Relaxed point defects in BaAs2S4 (P21/c)

Each is one defect in a periodic cell, named by the atoms that it adds and removes. Nearby atoms may have rearranged, and its site needn't be the most stable one. Unless it was free, the lattice is the bulk crystal's, which may come from another functional.

S in place of one Ba atom (As32Ba15S65, charge -2), loosely relaxed in r2SCAN+rVV10:
112
Lattice="8.8167 -8.1184 0.0001 8.8167 8.1184 0.0001 -4.1133 0 19.4189" pbc="T T T"
As 5.793 -2.872 0.035
As 5.737 5.281 0.098
As 8.413 2.394 0.46
As 8.476 -5.797 0.622
S 7.427 -1.364 0.567
S 7.41 6.771 0.636
S 12.79 -1.56 0.944
S 4.058 -1.596 0.951
S 9.629 -4.027 1.426
S 9.583 4.049 1.434
S 5.97 -4.506 1.556
S 5.943 3.67 1.631
As 1.466 -0.235 2.211
As 5.193 -0.092 2.248
As 13.886 -0.077 2.325
As 10.087 -0.282 2.458
S 8.643 -6.915 2.771
S 3.275 1.14 2.775
S 8.514 1.241 2.798
S 11.945 1.072 2.902
Ba 3.506 -3.848 3.445
Ba 12.287 -3.682 3.491
Ba 7.785 -3.757 3.999
S 1.501 -1.557 3.972
Ba 7.776 4.77 3.959
S 5.525 -1.244 4.146
S 14.225 -1.244 4.176
S 10.038 -1.429 4.402
S 5.524 -5.529 5.316
S 10.252 -5.119 5.378
S 5.535 2.685 5.352
S 10.091 2.844 5.474
Ba 7.816 0.47 5.786
Ba 3.13 0.306 5.968
Ba 12.249 0.291 6.184
S -0.043 0.178 6.437
S 3.577 -2.927 6.733
S 7.027 -2.797 6.891
S 12.458 -2.961 6.98
S 6.978 5.331 6.954
As 5.434 -4.33 7.183
As 10.472 -4.109 7.325
As 5.462 3.757 7.345
As 10.48 4.033 7.335
S 9.724 -0.397 8.097
S 0.545 -0.535 8.18
S 5.906 0.028 8.27
S 14.816 -0.029 8.309
S 2.642 2.354 8.622
S 11.589 2.545 8.68
S 8.147 2.708 9.003
S 8.123 -5.421 9.112
As 7.087 -1.641 9.246
As 7.263 6.501 9.171
As 9.858 1.259 9.582
As 3.606 -1.188 9.81
As 0.922 1.333 9.775
As 12.459 -1.262 9.909
As 6.376 1.651 10.105
As 6.304 -6.555 10.155
S 5.281 -2.665 10.351
S 1.849 -2.456 10.718
S 10.643 -2.496 10.774
S 5.133 5.417 10.783
S 7.558 0.002 11.11
S -1.279 -0.016 11.181
S 3.78 0.443 11.308
S 12.517 0.495 11.324
As 2.975 -3.982 12.022
As 3.159 4.207 11.969
As 7.99 -3.899 12.217
As 8.013 4.323 12.206
S 6.296 -5.312 12.575
S 6.429 2.812 12.551
S 1.02 2.964 12.681
S 9.872 2.973 12.656
Ba 10.127 -0.332 13.261
Ba 1.3 -0.241 13.252
Ba 5.676 -0.451 13.582
Ba 5.616 7.664 13.58
S 3.375 -2.795 13.883
S 3.413 5.315 13.921
S 7.941 -2.62 14.125
S 7.972 5.515 14.136
S 3.464 1.446 14.991
S 12.238 1.429 15.034
S 8.029 1.245 15.242
S -0.823 1.212 15.274
Ba 5.75 -4.515 15.515
Ba 5.757 3.622 15.51
Ba 1.267 3.743 15.829
Ba 10.108 3.774 15.907
S 5.055 -1.202 16.55
S 1.566 -1.084 16.476
S 10.354 -1.107 16.509
S 5.01 6.896 16.609
As 3.439 0.254 16.925
As 12.212 0.252 16.967
As -0.375 0.045 17.137
As 8.42 0.047 17.108
S 7.672 -3.629 17.787
S 7.642 4.467 17.828
S 3.871 -4.086 17.936
S 3.883 4.034 17.979
S 0.761 1.578 18.401
S 9.542 1.553 18.415
S 6.153 -6.727 18.75
S 6.118 1.355 18.771
As 5.079 -2.482 18.904
As 5.075 5.676 18.972
As 7.82 -5.264 19.299
As 7.795 2.818 19.322

S in place of one Ba atom (As32Ba15S65, charge -4), loosely relaxed in r2SCAN+rVV10:
112
Lattice="8.8167 -8.1184 0.0001 8.8167 8.1184 0.0001 -4.1133 0 19.4189" pbc="T T T"
As 5.696 -2.865 0.199
As 8.402 -5.756 0.434
As 8.064 2.584 0.54
S 7.433 6.797 0.581
S 7.384 -1.413 0.766
S 12.866 -1.612 0.975
S 3.946 -1.597 1.077
S 6.042 3.536 1.32
S 9.579 4.052 1.346
S 9.611 -4.105 1.391
S 5.865 -4.519 1.687
As 13.902 0.028 2.224
As 1.239 -0.271 2.362
As 10.006 -0.206 2.359
As 4.994 -0.064 2.436
S 8.474 -6.848 2.736
S 8.373 1.289 2.748
S 11.902 1.122 2.771
S 3.034 1.074 2.911
Ba 3.333 -3.765 3.588
Ba 7.601 4.683 3.746
Ba 7.793 -3.606 3.959
S 14.332 -1.032 4.113
S 1.144 -1.39 4.305
S 5.393 -1.29 4.285
S 9.924 -1.308 4.295
S 5.475 2.528 4.526
S 5.471 -5.497 5.425
S 9.932 2.873 5.39
S 10.035 -5.313 5.512
Ba 7.774 0.549 5.748
Ba 7.799 -7.619 5.826
Ba 12.092 0.304 6.056
Ba 3.201 0.356 6.151
S 12.395 -2.94 6.466
S 3.185 -2.776 6.604
S 5.477 2.395 6.564
S 7.054 5.472 6.723
S 7.027 -3.011 7.047
As 10.503 -4.094 7.319
As 10.3 4.1 7.266
As 5.288 -4.412 7.419
As 5.364 4.429 7.648
S 9.703 -0.452 8.035
S 0.784 -0.404 8.306
S 6.051 -0.19 8.307
S 14.819 0.1 8.311
S 11.569 2.527 8.507
S 2.78 2.511 8.656
S 8.274 -5.336 8.885
S 8.14 2.649 9.012
As 7.211 -1.87 9.246
As 6.178 -6.071 9.439
As 9.908 1.227 9.495
As 7.434 6.74 9.574
As 3.661 -1.352 9.77
As 0.985 1.336 9.769
As 12.535 -1.194 9.996
As 6.459 1.475 10.078
S 5.359 -2.811 10.372
S 1.943 -2.62 10.722
S 10.716 -2.487 10.804
S 5.392 5.684 10.861
S 7.671 -0.083 11.151
S -0.991 0.041 11.201
S 3.789 0.303 11.254
S 12.5 0.569 11.337
As 3.049 -4.118 12.045
As 3.053 4.123 12.054
As 8.022 4.261 12.193
As 7.969 -3.883 12.299
S 6.423 2.789 12.545
S 9.903 2.903 12.648
S 6.392 -5.326 12.674
S 1.098 2.947 12.69
Ba 1.396 -0.387 13.256
Ba 10.183 -0.337 13.322
Ba 5.728 7.703 13.46
Ba 5.727 -0.45 13.564
S 3.455 -2.874 13.885
S 3.442 5.291 13.937
S 8.012 5.466 14.12
S 8.007 -2.607 14.214
S 3.488 1.435 14.973
S 12.319 1.418 15.023
S -0.725 1.199 15.236
S 8.016 1.254 15.224
Ba 5.815 3.596 15.517
Ba 5.81 -4.523 15.583
Ba 10.123 3.725 15.853
Ba 1.323 3.766 15.87
S 5.105 -1.231 16.529
S 1.629 -1.143 16.495
S 10.412 -1.095 16.525
S 5.133 6.894 16.542
As 3.505 0.232 16.899
As 12.24 0.189 16.937
As -0.329 -0.015 17.08
As 8.224 0.174 17.196
S 7.703 4.6 17.771
S 7.721 -3.68 17.894
S 3.881 4.113 17.908
S 3.847 -4.039 17.976
S 6.306 1.417 18.328
S 9.604 1.608 18.338
S 0.758 1.495 18.4
S 6.121 -6.761 18.737
As 5.144 5.72 18.846
As 5.045 -2.492 19.088
As 7.793 2.851 19.201
As 10.455 -2.669 19.307
As -0.98 2.77 19.367

S in place of one Ba atom (As32Ba15S65, charge +1, atomic moments summing to 0.6 μB), loosely relaxed in r2SCAN+rVV10:
112
Lattice="8.8167 -8.1184 0.0001 8.8167 8.1184 0.0001 -4.1133 0 19.4189" pbc="T T T"
As 5.722 -2.808 0.118
As 8.428 -5.699 0.39
As 8.502 2.277 0.54
S 7.4 6.773 0.647
S 7.416 -1.384 0.74
S 12.848 -1.422 0.925
S 3.954 -1.563 1.01
S 9.678 -4.102 1.369
S 9.583 4.051 1.444
S 5.872 -4.479 1.587
S 5.685 3.471 1.756
As 5.01 -0.04 2.342
As 13.973 0.078 2.307
As 1.248 -0.29 2.447
As 10.177 -0.337 2.554
S 8.493 -6.875 2.757
S 8.592 1.223 2.794
S 3.04 1.071 2.882
S 11.986 1.113 2.918
S 4.57 3.74 3.407
Ba 3.417 -3.72 3.53
Ba 7.839 -3.567 3.86
Ba 7.726 4.653 3.891
S 14.349 -1.115 4.136
S 5.45 -1.218 4.209
S 1.204 -1.413 4.436
S 10.01 -1.357 4.526
S 5.417 2.676 4.913
S 5.515 -5.42 5.278
S 10.08 -5.303 5.535
S 10.061 2.878 5.513
Ba 7.796 -7.561 5.727
Ba 7.804 0.535 5.781
Ba 3.3 0.349 6.134
Ba 12.165 0.323 6.138
S 3.582 -2.921 6.771
S 12.372 -2.949 6.789
S 7.05 -2.78 6.871
S 6.994 5.348 6.901
As 5.445 -4.269 7.22
As 10.397 -4.154 7.385
As 10.481 4.04 7.393
As 5.3 4.199 7.823
S 9.679 -0.359 8.108
S 0.709 -0.435 8.173
S 5.915 0.065 8.261
S 14.809 0.064 8.254
S 2.699 2.423 8.701
S 11.599 2.524 8.689
As 7.44 6.637 9.041
S 8.121 -5.384 9.136
S 8.163 2.738 9.094
As 7.108 -1.618 9.191
As 9.857 1.268 9.618
As 12.385 -1.32 9.656
As 0.951 1.286 9.716
As 3.627 -1.225 9.808
S 5.277 5.217 9.988
As 6.307 -6.513 10.18
As 6.389 1.658 10.194
S 5.325 -2.684 10.313
S 10.666 -2.553 10.648
S 1.906 -2.517 10.735
S -1.286 -0.056 11.126
S 7.561 -0.016 11.13
S 12.675 0.224 11.233
S 3.785 0.415 11.303
As 3.034 -4.026 12.038
As 2.98 4.079 11.983
As 7.995 -3.838 12.187
As 8.074 4.299 12.201
S 6.46 2.819 12.539
S 6.398 -5.334 12.571
S 1.054 2.926 12.605
S 9.919 2.944 12.68
Ba 10.156 -0.349 13.187
Ba 1.359 -0.342 13.263
Ba 5.681 -0.477 13.606
Ba 5.706 7.69 13.665
S 3.405 5.291 13.834
S 3.439 -2.854 13.906
S 7.997 -2.655 14.121
S 7.982 5.48 14.139
S 3.476 1.418 14.979
S 12.224 1.36 15.07
S -0.765 1.212 15.234
S 8.092 1.183 15.251
Ba 5.747 3.586 15.509
Ba 5.789 -4.53 15.577
Ba 1.298 3.685 15.836
Ba 10.106 3.762 15.916
S 1.588 -1.118 16.479
S 5.063 -1.236 16.577
S 5.033 6.827 16.593
S 10.362 -1.179 16.743
As 3.457 0.229 16.921
As 12.304 0.221 17.013
As -0.343 0.02 17.101
As 8.403 0.064 17.159
S 7.726 -3.614 17.847
S 7.598 4.449 17.869
S 3.883 -4.034 17.987
S 3.85 3.993 17.99
S 0.753 1.542 18.391
S 9.547 1.591 18.433
S 6.114 -6.73 18.657
S 6.136 1.295 18.842
As 5.108 5.582 18.933
As 5.088 -2.447 19.059
As 10.367 -2.477 19.284
As -1.013 2.81 19.309
As 7.812 2.821 19.385

S in place of one Ba atom (As32Ba15S65, charge -1, atomic moments summing to 0.6 μB), loosely relaxed in r2SCAN+rVV10:
112
Lattice="8.8167 -8.1184 0.0001 8.8167 8.1184 0.0001 -4.1133 0 19.4189" pbc="T T T"
As 5.772 -2.889 0.092
As 5.722 5.286 0.101
As 8.427 2.386 0.464
S 7.421 -1.384 0.587
As 8.473 -5.818 0.654
S 7.418 6.751 0.653
S 4.028 -1.603 1.001
S 12.775 -1.565 0.956
S 9.634 -4.046 1.447
S 9.623 4.042 1.412
S 5.954 -4.519 1.614
S 5.9 3.645 1.606
As 5.179 -0.094 2.284
As 13.885 -0.079 2.32
As 1.437 -0.239 2.356
As 10.094 -0.277 2.471
S 8.508 1.237 2.798
S 8.622 -6.906 2.854
S 3.26 1.125 2.872
S 11.948 1.081 2.9
Ba 3.491 -3.816 3.497
Ba 12.265 -3.689 3.519
Ba 7.759 4.723 3.863
Ba 7.799 -3.746 4.03
S 1.444 -1.519 4.177
S 14.23 -1.252 4.167
S 5.528 -1.239 4.183
S 10.041 -1.425 4.42
S 5.53 -5.506 5.341
S 5.54 2.693 5.364
S 10.094 2.849 5.475
S 10.259 -5.111 5.554
Ba 7.837 0.486 5.789
Ba 3.261 0.338 6.074
Ba 12.241 0.32 6.161
S 0.047 0.21 6.427
S 3.576 -2.924 6.762
S 12.499 -2.892 6.935
S 7.016 -2.775 6.91
S 7.049 5.313 6.861
As 5.429 -4.315 7.21
As 5.477 3.804 7.324
As 10.475 4.029 7.341
As 10.502 -3.969 7.431
S 0.539 -0.733 8.076
S 9.718 -0.384 8.115
S 14.85 -0.016 8.214
S 5.901 0.064 8.252
S 11.589 2.55 8.686
S 2.682 2.571 8.806
S 8.145 2.741 9.026
As 7.326 6.478 8.982
S 8.111 -5.299 9.155
As 7.058 -1.615 9.222
As 9.851 1.281 9.588
As 3.551 -1.131 9.82
As 12.429 -1.198 9.864
As 6.299 -6.6 10.131
As 0.967 1.724 10.101
As 6.381 1.685 10.123
S 5.229 -2.6 10.343
S 10.685 -2.482 10.743
S 1.821 -2.434 10.708
S 5.118 5.469 10.801
S -1.23 -0.027 11.113
S 7.551 0.032 11.11
S 3.717 0.483 11.338
S 12.544 0.53 11.288
As 3.384 4.287 11.845
As 2.953 -3.993 11.985
As 7.854 -3.928 12.06
As 8.014 4.337 12.197
S 0.931 2.85 12.296
S 6.189 -5.327 12.504
S 6.401 2.843 12.519
S 9.855 2.965 12.633
Ba 10.151 -0.351 13.224
Ba 1.29 -0.331 13.291
Ba 5.665 -0.509 13.552
Ba 5.65 7.664 13.557
S 3.371 -2.833 13.859
S 3.438 5.281 13.874
S 8.015 -2.761 14.011
S 7.954 5.483 14.149
S 3.448 1.406 14.972
S 12.249 1.407 15.012
S -0.791 1.224 15.243
S 8.019 1.195 15.211
Ba 5.743 -4.533 15.512
Ba 5.754 3.575 15.519
Ba 1.292 3.713 15.848
Ba 10.101 3.736 15.905
S 5.043 -1.251 16.54
S 1.553 -1.121 16.498
S 10.347 -1.14 16.469
S 5.012 6.876 16.59
As 3.437 0.216 16.914
As 12.207 0.22 16.943
As -0.377 0.035 17.117
As 8.413 0.01 17.088
S 7.672 -3.681 17.788
S 7.639 4.451 17.82
S 3.858 -4.128 17.968
S 3.875 4.03 17.98
S 0.755 1.543 18.403
S 9.539 1.523 18.385
S 6.144 -6.789 18.813
S 6.111 1.335 18.761
As 5.066 -2.513 18.926
As 5.08 5.675 18.948
As -1 2.811 19.313
As 7.797 2.793 19.305

S in place of one As atom (As31Ba16S65, charge +1), loosely relaxed in r2SCAN+rVV10:
112
Lattice="8.8167 -8.1184 0.0001 8.8167 8.1184 0.0001 -4.1133 0 19.4189" pbc="T T T"
As 5.713 -2.804 0.092
As 14.537 -2.814 0.103
As 8.437 -5.701 0.436
As 8.429 2.398 0.442
S 7.408 -1.348 0.672
S 7.413 6.757 0.683
S 3.967 -1.539 1.005
S 12.787 -1.548 1.011
S 9.625 -4.048 1.424
S 9.618 4.057 1.423
S 5.851 -4.476 1.561
S 5.86 3.635 1.576
As 5.097 -0.037 2.301
As 13.901 -0.04 2.317
As 10.099 -0.254 2.478
As 1.293 -0.243 2.497
S 8.512 -6.874 2.833
S 8.516 1.248 2.84
S 3.162 1.108 2.92
S 11.96 1.093 2.929
Ba 3.411 -3.752 3.501
Ba 12.243 -3.733 3.518
Ba 7.73 -3.601 3.88
Ba 7.743 4.534 3.887
S 5.499 -1.234 4.171
S 14.305 -1.228 4.189
S 1.251 -1.42 4.445
S 10.054 -1.445 4.415
S 5.524 -5.499 5.288
S 5.553 2.64 5.292
S 10.122 -5.307 5.486
S 10.102 2.838 5.527
Ba 7.833 -7.644 5.811
Ba 7.855 0.445 5.819
Ba 3.424 0.317 6.111
Ba 12.173 0.305 6.139
S 12.434 -2.99 6.845
S 3.636 -2.945 6.753
S 7.109 -2.866 6.916
S 7.093 5.316 6.896
As 5.463 -4.32 7.222
As 5.498 3.809 7.226
As 10.385 -4.109 7.349
As 10.512 4.04 7.373
S 9.763 -0.406 8.148
S 0.991 -0.269 8.21
S 5.957 0.006 8.289
S 14.757 -0.018 8.313
S 8.347 -5.435 8.716
S 2.761 2.539 8.695
S 11.627 2.542 8.696
S 8.207 2.706 9.068
As 7.121 -1.632 9.31
S 1.002 1.439 9.336
As 7.147 6.457 9.295
As 9.904 1.261 9.614
As 12.531 -1.312 9.693
As 3.647 -1.226 9.83
As 6.407 1.671 10.165
As 6.047 -6.649 10.333
S 5.352 -2.665 10.446
S 5.367 5.382 10.361
S 1.899 -2.499 10.738
S 10.777 -2.415 10.727
S -1.264 0.008 11.13
S 7.58 0.008 11.141
S 12.836 0.482 11.188
S 3.734 0.467 11.266
As 3.014 -4.007 12.044
As 3.011 4.116 12.037
As 7.975 -3.886 12.121
As 8.061 4.308 12.202
S 6.447 2.819 12.522
S 1.069 2.94 12.547
S 6.362 -5.373 12.593
S 9.901 2.958 12.667
Ba 1.345 -0.313 13.261
Ba 10.154 -0.285 13.275
Ba 5.653 -0.469 13.579
Ba 5.739 7.655 13.693
S 3.409 -2.83 13.912
S 3.401 5.305 13.895
S 7.971 -2.672 14.024
S 7.996 5.471 14.142
S 3.461 1.432 15.01
S 12.284 1.417 15.01
S 8.023 1.213 15.237
S -0.773 1.233 15.252
Ba 5.779 3.581 15.542
Ba 5.774 -4.519 15.567
Ba 1.281 3.735 15.888
Ba 10.106 3.74 15.929
S 1.556 -1.104 16.49
S 10.346 -1.117 16.482
S 5.008 -1.252 16.589
S 4.99 6.845 16.605
As 3.415 0.243 16.947
As 12.212 0.22 16.945
As -0.373 0.036 17.119
As 8.415 0.03 17.115
S 7.673 -3.635 17.855
S 7.657 4.463 17.861
S 3.888 -4.065 18.015
S 3.894 4.034 18.008
S 0.74 1.545 18.422
S 9.545 1.53 18.418
S 6.105 -6.759 18.74
S 6.103 1.34 18.758
As 5.078 -2.404 18.992
As 5.078 5.689 19.001
As -1.015 2.808 19.324
As 7.798 2.793 19.334

Ba in place of one S atom (As32Ba17S63, charge +2), loosely relaxed in r2SCAN+rVV10:
112
Lattice="8.8167 -8.1184 0.0001 8.8167 8.1184 0.0001 -4.1133 0 19.4189" pbc="T T T"
As 14.269 -3.036 0.248
As 5.728 -2.914 0.162
As 8.37 2.331 0.204
As 8.523 -5.719 0.62
S 7.118 6.473 0.9
S 12.631 -1.568 1.09
S 4.066 -1.511 1.066
S 7.369 -1.497 1.093
S 9.523 3.934 1.416
S 9.841 -4.138 1.549
S 5.861 -4.601 1.602
S 5.589 3.526 1.854
As 1.148 -0.823 2.123
As 5.764 -0.265 2.123
As 13.798 0.035 2.285
S 8.59 -7.157 2.598
As 10.009 -0.217 2.602
Ba 3 1.498 2.646
S 8.385 1.242 2.891
S 11.885 1.147 2.994
Ba 3.478 -3.731 3.553
Ba 12.314 -3.212 3.824
Ba 7.77 -3.531 3.909
Ba 7.745 4.586 3.886
S 5.579 -1.147 4.171
S 14.367 -1.013 4.213
S 1.373 -1.391 4.312
S 9.977 -1.317 4.604
S 5.367 2.618 5.246
S 5.614 -5.453 5.325
S 10.289 -5.369 5.362
S 10.125 2.888 5.532
Ba 7.93 -7.605 5.782
Ba 7.85 0.613 5.927
Ba 12.188 0.438 6.272
Ba 3.449 0.194 6.53
S 3.68 -2.958 6.768
S 7.014 5.253 6.843
S 7.134 -2.771 6.92
S 12.411 -2.924 6.963
As 5.435 3.771 7.228
As 5.565 -4.278 7.264
As 10.508 -4.178 7.326
As 10.526 4.087 7.394
S 0.873 -0.484 8.121
S 9.753 -0.345 8.212
S 14.806 -0.049 8.219
S 6.006 0.048 8.349
S 2.759 2.49 8.713
S 11.63 2.597 8.732
S 8.152 -5.465 8.953
S 8.185 2.786 9.074
As 7.19 -1.593 9.331
As 7.131 6.421 9.27
As 0.99 1.204 9.586
As 9.894 1.338 9.67
As 3.677 -1.223 9.845
As 12.467 -1.248 9.781
As 6.342 -6.527 10.058
As 6.422 1.74 10.199
S 5.336 5.402 10.371
S 5.38 -2.635 10.451
S 1.909 -2.493 10.687
S 10.72 -2.514 10.674
S -1.278 -0.045 11.072
S 7.621 0.068 11.145
S 12.607 0.425 11.249
S 3.759 0.475 11.281
As 3.003 -4.005 12.007
As 3.034 4.082 11.951
As 8.038 -3.85 12.094
As 8.048 4.343 12.226
S 6.462 -5.366 12.433
S 1.093 2.927 12.539
S 6.448 2.847 12.569
S 9.898 2.978 12.644
Ba 1.322 -0.329 13.209
Ba 10.163 -0.337 13.22
Ba 5.698 -0.463 13.497
Ba 5.647 7.602 13.575
S 3.423 5.24 13.845
S 3.378 -2.794 13.872
S 7.954 -2.663 14.027
S 7.988 5.493 14.173
S 12.232 1.376 14.988
S 3.493 1.356 15.076
S -0.813 1.227 15.157
S 8.048 1.204 15.205
Ba 5.64 -4.55 15.31
Ba 5.776 3.612 15.632
Ba 1.294 3.76 15.695
Ba 10.087 3.708 15.889
S 5.109 -1.264 16.506
S 10.373 -1.178 16.5
S 1.551 -1.112 16.532
S 5.053 6.82 16.582
As 12.274 0.158 16.915
As -0.418 0.067 17.022
As 3.408 0.204 16.985
As 8.456 0.003 17.054
S 7.427 -3.444 17.617
S 7.714 4.499 17.938
S 3.915 -3.995 17.997
S 3.735 3.981 18.05
S 0.678 1.714 18.225
S 9.549 1.492 18.399
As 5.413 -2.469 18.529
S 6.081 1.359 18.59
S 6.182 -6.742 18.757
As 7.756 -5.168 19.104
As 7.801 2.757 19.3
As 4.919 5.649 19.338

Ba in place of one S atom (As32Ba17S63, charge +4), loosely relaxed in r2SCAN+rVV10:
112
Lattice="8.8167 -8.1184 0.0001 8.8167 8.1184 0.0001 -4.1133 0 19.4189" pbc="T T T"
As 11.842 2.742 0.019
As 5.639 -2.777 0.197
As 8.424 -5.522 0.433
As 14.359 -2.899 0.371
As 8.419 2.421 0.398
S 7.235 6.695 0.862
S 12.655 -1.517 1.125
S 3.995 -1.396 1.142
S 7.323 -1.427 1.063
S 9.612 4.013 1.435
S 9.807 -4.12 1.509
S 5.838 -4.508 1.568
S 5.58 3.545 1.831
As 0.375 -0.755 2.11
As 5.823 -0.175 2.209
As 13.872 0.041 2.325
Ba 2.911 1.329 2.521
As 10.055 -0.227 2.583
S 8.46 -6.903 2.722
S 8.34 1.196 2.86
S 11.889 1.16 2.979
Ba 3.432 -3.718 3.56
Ba 12.298 -3.268 3.841
Ba 7.762 -3.537 3.928
Ba 7.714 4.352 3.979
S 1.102 -1.426 4.123
S 5.567 -1.115 4.205
S 14.403 -1.06 4.211
S 9.99 -1.313 4.57
S 5.582 -5.451 5.287
S 10.302 -5.42 5.334
S 5.35 2.565 5.277
S 10.134 2.866 5.547
Ba 7.887 -7.592 5.866
Ba 7.876 0.573 5.981
Ba 12.194 0.431 6.271
Ba 3.443 0.219 6.583
S 3.645 -2.931 6.737
S 6.999 5.259 6.847
S 7.145 -2.788 6.901
S 12.402 -2.932 6.969
As 5.545 -4.261 7.219
As 5.428 3.771 7.241
As 10.513 -4.216 7.307
As 10.525 4.076 7.412
S 0.878 -0.519 8.139
S 9.795 -0.387 8.228
S 14.773 -0.067 8.26
S 6.015 -0.01 8.359
S 2.762 2.485 8.724
S 11.654 2.592 8.727
S 8.151 -5.483 8.929
S 8.193 2.749 9.024
As 7.128 6.41 9.298
As 7.211 -1.63 9.366
As 0.991 1.188 9.584
As 9.919 1.324 9.656
As 12.464 -1.27 9.805
As 3.696 -1.247 9.863
As 6.349 -6.528 10.049
As 6.439 1.702 10.156
S 5.348 5.401 10.438
S 5.397 -2.654 10.494
S 1.937 -2.524 10.71
S 10.707 -2.535 10.686
S -1.252 -0.039 11.063
S 7.649 0.039 11.127
S 12.585 0.431 11.252
S 3.774 0.472 11.276
As 3.025 4.056 11.936
As 3.05 -4.034 12.012
As 8.042 -3.881 12.129
As 8.101 4.299 12.207
S 6.462 -5.389 12.466
S 6.51 2.791 12.514
S 1.099 2.892 12.547
S 9.945 2.935 12.644
Ba 1.348 -0.36 13.187
Ba 10.178 -0.371 13.228
Ba 5.707 -0.538 13.455
Ba 5.674 7.569 13.493
S 3.435 5.227 13.833
S 3.415 -2.84 13.901
S 7.979 -2.686 14.068
S 8.004 5.469 14.157
S -0.782 1.204 15.143
S 3.503 1.306 15.06
S 12.277 1.301 15.102
S 8.062 1.202 15.209
Ba 5.702 -4.591 15.35
Ba 5.756 3.547 15.429
Ba 1.33 3.745 15.661
Ba 10.108 3.722 15.808
S 5.152 -1.249 16.537
S 1.575 -1.119 16.545
S 5.105 6.764 16.546
S 10.371 -1.164 16.605
As -0.386 0.084 17.015
As 12.272 0.122 17.014
As 3.421 0.208 16.993
As 8.441 0.063 17.086
S 7.494 -3.392 17.662
S 7.457 4.523 17.932
S 3.946 -3.889 18.025
S 3.885 4.007 17.979
S 0.686 1.74 18.239
S 9.492 1.636 18.405
S 6.106 -6.666 18.636
As 5.523 -2.383 18.566
As 5.384 5.523 18.726
S 6.085 1.308 18.796
As 7.731 -5.181 19.093

Ba in place of one S atom (As32Ba17S63, charge -2), relaxed in r2SCAN+rVV10:
112
Lattice="8.8167 -8.1184 0.0001 8.8167 8.1184 0.0001 -4.1133 0 19.4189" pbc="T T T"
As 8.391 2.467 0.083
As 8.296 -5.353 0.283
As 5.466 5.073 0.403
As 9.101 5.899 0.444
S 7.438 -1.114 0.632
S 12.605 -1.602 1.24
S 4.133 -1.519 1.26
S 7.07 6.413 1.306
S 6.062 -4.362 1.36
S 9.691 -4.044 1.428
S 9.557 3.984 1.538
Ba 2.925 1.545 1.621
S 5.499 3.401 1.891
As 1.236 -0.874 2.525
As 13.769 -0.023 2.461
S 8.685 -7.254 2.616
As 9.895 -0.119 2.571
As 5.411 -0.183 2.657
S 11.885 1.152 3.049
S 8.321 1.309 3.035
Ba 3.503 -3.809 3.653
Ba 7.794 -3.611 3.933
Ba 12.225 -3.462 3.915
Ba 7.631 4.302 4.036
S 14.26 -1.152 4.364
S 5.596 -1.423 4.505
S 9.98 -1.359 4.455
S 1.143 -1.775 4.561
S 5.611 -5.547 5.293
S 10.174 -5.436 5.31
S 5.414 2.495 5.51
S 10.177 2.798 5.597
Ba 7.911 -7.678 5.734
Ba 7.889 0.459 6.025
Ba 3.405 0.143 6.234
Ba 12.147 0.357 6.319
S 3.741 -3.011 6.857
S 7.262 -2.879 6.927
S 12.014 -2.8 6.852
S 6.97 5.009 7.042
As 5.675 -4.321 7.248
As 10.365 -4.202 7.282
As 5.275 3.58 7.523
As 10.612 3.999 7.465
S 0.904 -0.583 8.027
S 14.851 -0.159 8.199
S 9.806 -0.458 8.329
S 5.973 0.02 8.366
S 2.782 2.39 8.577
S 11.692 2.495 8.789
S 8.325 2.662 8.814
S 8.186 -5.584 8.929
As 7.171 6.241 9.148
As 1.066 1.099 9.499
As 6.256 1.956 9.491
As 7.279 -1.531 9.723
As 12.488 -1.343 9.713
As 9.87 1.248 9.762
As 3.695 -1.195 9.921
As 6.431 -6.667 10.048
S 5.37 5.293 10.314
S 10.778 -2.61 10.639
S 5.358 -2.564 10.687
S 1.893 -2.507 10.738
S -1.195 -0.125 11.103
S 7.766 -0.007 11.23
S 12.634 0.309 11.213
S 3.754 0.51 11.329
As 3.104 4.025 11.938
As 8.064 -3.865 11.998
As 2.968 -4.009 12.063
As 7.899 4.248 12.312
S 6.47 -5.344 12.392
S 1.13 2.908 12.479
S 9.873 2.956 12.688
S 6.346 2.814 12.777
Ba 10.222 -0.369 13.203
Ba 1.343 -0.315 13.166
Ba 5.748 -0.39 13.483
Ba 5.698 7.645 13.551
S 3.477 5.262 13.802
S 3.377 -2.777 13.926
S 8.013 -2.67 13.913
S 8.009 5.538 14.205
S 12.283 1.442 14.946
S 3.502 1.461 14.958
S -0.789 1.306 15.054
S 8.121 1.22 15.243
Ba 5.734 -4.514 15.287
Ba 1.352 3.793 15.618
Ba 5.776 3.697 15.721
Ba 10.105 3.76 15.854
S 1.493 -0.985 16.446
S 10.497 -1.138 16.538
S 4.927 -1.117 16.613
S 5.172 6.895 16.551
As 12.397 0.225 16.875
As 3.268 0.397 16.906
As -0.504 0.218 16.976
As 8.573 0.048 17.093
S 7.688 -3.154 17.196
S 3.927 -3.872 17.923
S 7.812 4.607 17.957
S 0.697 1.813 18.148
S 3.68 4.056 18.093
S 6.19 -6.33 18.166
S 9.653 1.587 18.407
S 6.165 1.521 18.479
As 7.769 -4.749 18.623
As 5.039 -2.05 18.781
As 7.88 2.858 19.29
As 1.635 -2.57 19.398
